Relaxed point defects in Pb3Ta2Nb2O13 (Pmma)

Each is one defect in a periodic cell, named by the atoms that it adds and removes. Nearby atoms may have rearranged, and its site needn't be the most stable one. Unless it was free, the lattice is the bulk crystal's, which may come from another functional.

K in place of one Pb atom (KNb8O52Pb11Ta8, charge -1), loosely relaxed in r2SCAN:
80
Lattice="7.4797 -7.4722 0 -7.4797 -7.4722 0 0 0 -10.5798" pbc="T T T"
Ta 0.005 -11.214 -10.579
Pb -7.437 -7.477 -10.498
Pb -3.782 -7.482 -10.497
O 1.872 -11.202 -9.954
O 1.872 -3.727 -9.943
O -0.475 -12.622 -9.287
O -3.295 -9.8 -9.261
O 4.147 -9.786 -9.26
O -0.384 -5.164 -9.255
O 4.132 -5.161 -9.257
O -3.273 -5.15 -9.283
O -0.433 -2.328 -9.258
O -0.387 -9.786 -9.244
O -5.612 -7.677 -9.084
O 1.867 -7.472 -8.922
O -1.87 -7.478 -8.702
O 5.602 -7.478 -8.7
Nb -1.861 -13.08 -7.901
Nb -1.863 -9.37 -7.893
Nb -1.872 -5.609 -7.9
Nb -1.886 -1.9 -7.898
Pb 1.847 -9.335 -7.784
Pb 1.879 -5.562 -7.79
Pb 1.859 -1.921 -7.823
K 1.874 -12.855 -7.711
O -1.878 -3.742 -7.353
O -1.867 -11.213 -7.35
O -0.497 -13.577 -6.602
O 4.167 -8.851 -6.633
O -3.292 -8.845 -6.638
O -0.426 -8.847 -6.634
O -3.235 -6.102 -6.597
O -0.412 -6.102 -6.642
O 4.148 -6.104 -6.648
O -0.451 -1.374 -6.639
O 1.87 -7.488 -5.961
O -5.61 -7.513 -5.949
Ta -7.466 -7.479 -5.315
Ta -3.759 -7.472 -5.313
Ta -0.005 -7.468 -5.287
Ta 3.744 -7.47 -5.293
O -1.868 -7.481 -4.618
O 5.608 -7.483 -4.621
O 0.444 -13.578 -3.953
O -4.179 -6.1 -3.952
O -4.161 -8.836 -3.926
O 0.445 -8.839 -3.944
O 3.296 -8.839 -3.944
O 0.445 -6.097 -3.949
O 3.305 -6.099 -3.946
O 0.434 -1.369 -3.934
O 1.872 -11.203 -3.212
O 1.876 -3.731 -3.206
Pb -1.864 -13.071 -2.805
Pb -1.877 -9.365 -2.802
Pb -1.89 -5.597 -2.808
Pb -1.87 -1.896 -2.8
Nb 1.867 -13.067 -2.685
Nb -5.609 -9.333 -2.67
Nb 1.872 -9.348 -2.671
Nb 1.872 -5.582 -2.683
O -5.607 -7.464 -1.863
O 1.875 -7.465 -1.856
O -1.837 -7.478 -1.683
O 5.566 -7.481 -1.681
O 0.414 -12.624 -1.331
O -4.156 -9.779 -1.314
O 0.399 -9.772 -1.325
O 3.334 -9.775 -1.323
O -4.152 -5.153 -1.332
O 0.408 -5.167 -1.325
O 3.335 -5.164 -1.326
O 0.418 -2.309 -1.316
O -1.869 -11.194 -0.66
O -1.866 -3.724 -0.661
Ta -3.73 -11.212 -0.005
Pb -0.022 -7.457 -0.027
Pb 3.756 -7.47 -0.021
Ta -3.74 -3.751 0
Ta -0.004 -3.737 -0.002

K in place of one Pb atom (KNb8O52Pb11Ta8, charge +1), loosely relaxed in r2SCAN:
80
Lattice="7.4797 -7.4722 0 -7.4797 -7.4722 0 0 0 -10.5798" pbc="T T T"
Pb -0.03 -14.608 -10.561
Ta 0.004 -11.111 -10.573
Ta 3.754 -3.768 -10.566
Pb 3.723 -7.468 -10.487
O 1.864 -11.203 -9.976
O 1.862 -3.723 -9.939
O -0.447 -12.71 -9.37
O 4.156 -9.781 -9.279
O -5.94 -7.578 -9.335
O -0.41 -5.205 -9.277
O 4.126 -5.193 -9.262
O -3.278 -5.146 -9.281
O -3.317 -9.806 -9.245
O -0.388 -9.793 -9.24
O -0.391 -2.387 -9.216
O 1.912 -7.45 -8.921
O 5.746 -7.492 -8.87
O -1.89 -7.501 -8.696
Pb 1.625 -1.918 -7.981
Nb -1.852 -13.079 -7.88
Nb -1.913 -9.332 -7.888
Nb -1.872 -5.604 -7.911
Nb -1.91 -1.908 -7.92
K 1.863 -12.817 -7.692
Pb 1.825 -9.296 -7.721
Pb 1.888 -5.58 -7.727
O -1.788 -11.245 -7.434
O -1.891 -3.74 -7.358
O 4.192 -8.811 -6.674
O 4.172 -6.139 -6.68
O -0.502 -13.606 -6.598
O -3.274 -8.917 -6.571
O -0.435 -8.84 -6.645
O -3.253 -6.139 -6.613
O -0.425 -6.103 -6.647
O -0.447 -1.384 -6.648
O -5.616 -7.512 -5.953
O 1.878 -7.477 -5.971
Ta -3.763 -7.493 -5.338
Ta -0.001 -7.47 -5.291
Ta 3.773 -7.473 -5.255
Ta 0.012 -0.039 -5.304
O -1.873 -7.477 -4.61
O 5.61 -7.479 -4.565
O 3.268 -8.89 -4.007
O 3.287 -6.101 -3.968
O 0.433 -13.589 -3.94
O -4.187 -8.806 -3.885
O 0.438 -8.842 -3.945
O -4.188 -6.115 -3.945
O 0.439 -6.101 -3.941
O 0.423 -1.384 -3.914
O 1.856 -3.725 -3.178
O 1.795 -11.236 -3.147
Pb -1.836 -5.603 -2.854
Pb -1.66 -12.995 -2.754
Pb -1.829 -9.339 -2.834
Nb 1.91 -9.323 -2.69
Nb -5.574 -5.603 -2.708
Nb 1.888 -5.587 -2.681
Nb -5.58 -9.34 -2.645
Pb -1.64 -1.93 -2.646
O 1.882 -7.488 -1.88
O -5.715 -7.463 -1.756
O -1.887 -7.463 -1.659
O 0.372 -9.787 -1.351
O 5.958 -7.424 -1.402
O 0.347 -12.721 -1.282
O -4.176 -9.77 -1.285
O 3.319 -9.794 -1.335
O -4.152 -5.188 -1.323
O 0.401 -5.203 -1.315
O 3.315 -5.167 -1.317
O 0.356 -2.326 -1.331
O -1.878 -11.194 -0.656
O -1.871 -3.721 -0.666
Pb -3.773 -7.478 -0.062
Pb -0.012 -7.412 -0.014
Ta -3.751 -3.76 -0.012
Ta -0.005 -3.76 -0.009

K in place of one Pb atom (KNb8O52Pb11Ta8, atomic moments summing to 0.9 μB), loosely relaxed in r2SCAN:
80
Lattice="7.4797 -7.4722 0 -7.4797 -7.4722 0 0 0 -10.5798" pbc="T T T"
Ta 0.002 -11.171 -10.577
Ta 3.75 -3.762 -10.571
Pb -0.001 -14.781 -10.524
Pb 3.729 -7.477 -10.534
O 1.86 -11.226 -9.971
O 1.859 -3.705 -9.942
O -0.477 -12.68 -9.332
O -3.304 -9.798 -9.264
O 4.144 -9.787 -9.266
O -3.277 -5.152 -9.285
O -0.404 -5.184 -9.278
O -0.391 -9.809 -9.242
O -5.759 -7.639 -9.204
O 4.114 -5.176 -9.247
O -0.4 -2.347 -9.225
O 1.897 -7.462 -8.909
O 5.639 -7.489 -8.764
O -1.873 -7.488 -8.706
Nb -1.85 -13.057 -7.878
Nb 5.554 -9.354 -7.906
Nb -1.897 -9.333 -7.903
Nb -1.863 -5.584 -7.907
Pb 1.692 -1.966 -7.913
K 1.871 -12.83 -7.702
Pb 1.818 -9.324 -7.733
Pb 1.911 -5.567 -7.741
O -1.836 -11.223 -7.378
O -1.882 -3.738 -7.36
O 4.156 -6.129 -6.662
O -0.497 -13.589 -6.6
O -3.277 -8.882 -6.608
O -0.426 -8.838 -6.648
O 4.172 -8.844 -6.635
O -3.246 -6.124 -6.617
O -0.419 -6.099 -6.645
O -0.452 -1.375 -6.647
O -5.615 -7.506 -5.955
O 1.875 -7.483 -5.969
Ta -3.759 -7.48 -5.343
Ta -0.001 -7.466 -5.291
Ta 3.768 -7.464 -5.252
Ta 0.017 -0.026 -5.312
O -1.871 -7.475 -4.615
O 5.614 -7.482 -4.588
O 3.265 -8.863 -3.975
O -4.189 -6.113 -3.956
O 3.284 -6.104 -3.952
O 0.435 -13.582 -3.944
O -4.174 -8.834 -3.925
O 0.432 -8.838 -3.939
O 0.433 -6.096 -3.943
O 0.428 -1.374 -3.924
O 1.836 -11.216 -3.181
O 1.862 -3.727 -3.191
Pb -1.704 -13.014 -2.773
Pb -1.807 -9.368 -2.833
Pb -1.855 -5.596 -2.848
Nb -5.565 -9.319 -2.662
Nb 1.901 -9.32 -2.669
Nb -5.584 -5.583 -2.705
Nb 1.878 -5.567 -2.681
Pb -1.686 -1.936 -2.716
O 1.866 -7.477 -1.862
O -5.628 -7.468 -1.826
O -1.85 -7.474 -1.68
O 5.809 -7.453 -1.54
O 0.367 -12.689 -1.316
O -4.173 -9.776 -1.296
O 0.365 -9.796 -1.348
O 3.308 -9.782 -1.312
O -4.152 -5.171 -1.329
O 0.392 -5.183 -1.318
O 3.304 -5.171 -1.305
O 0.364 -2.313 -1.345
O -1.881 -11.215 -0.661
O -1.875 -3.705 -0.66
Pb -3.763 -7.489 -0.014
Pb -0.01 -7.422 -0.013
Ta -3.751 -3.762 -0.002
Ta -0.01 -3.733 -0.01
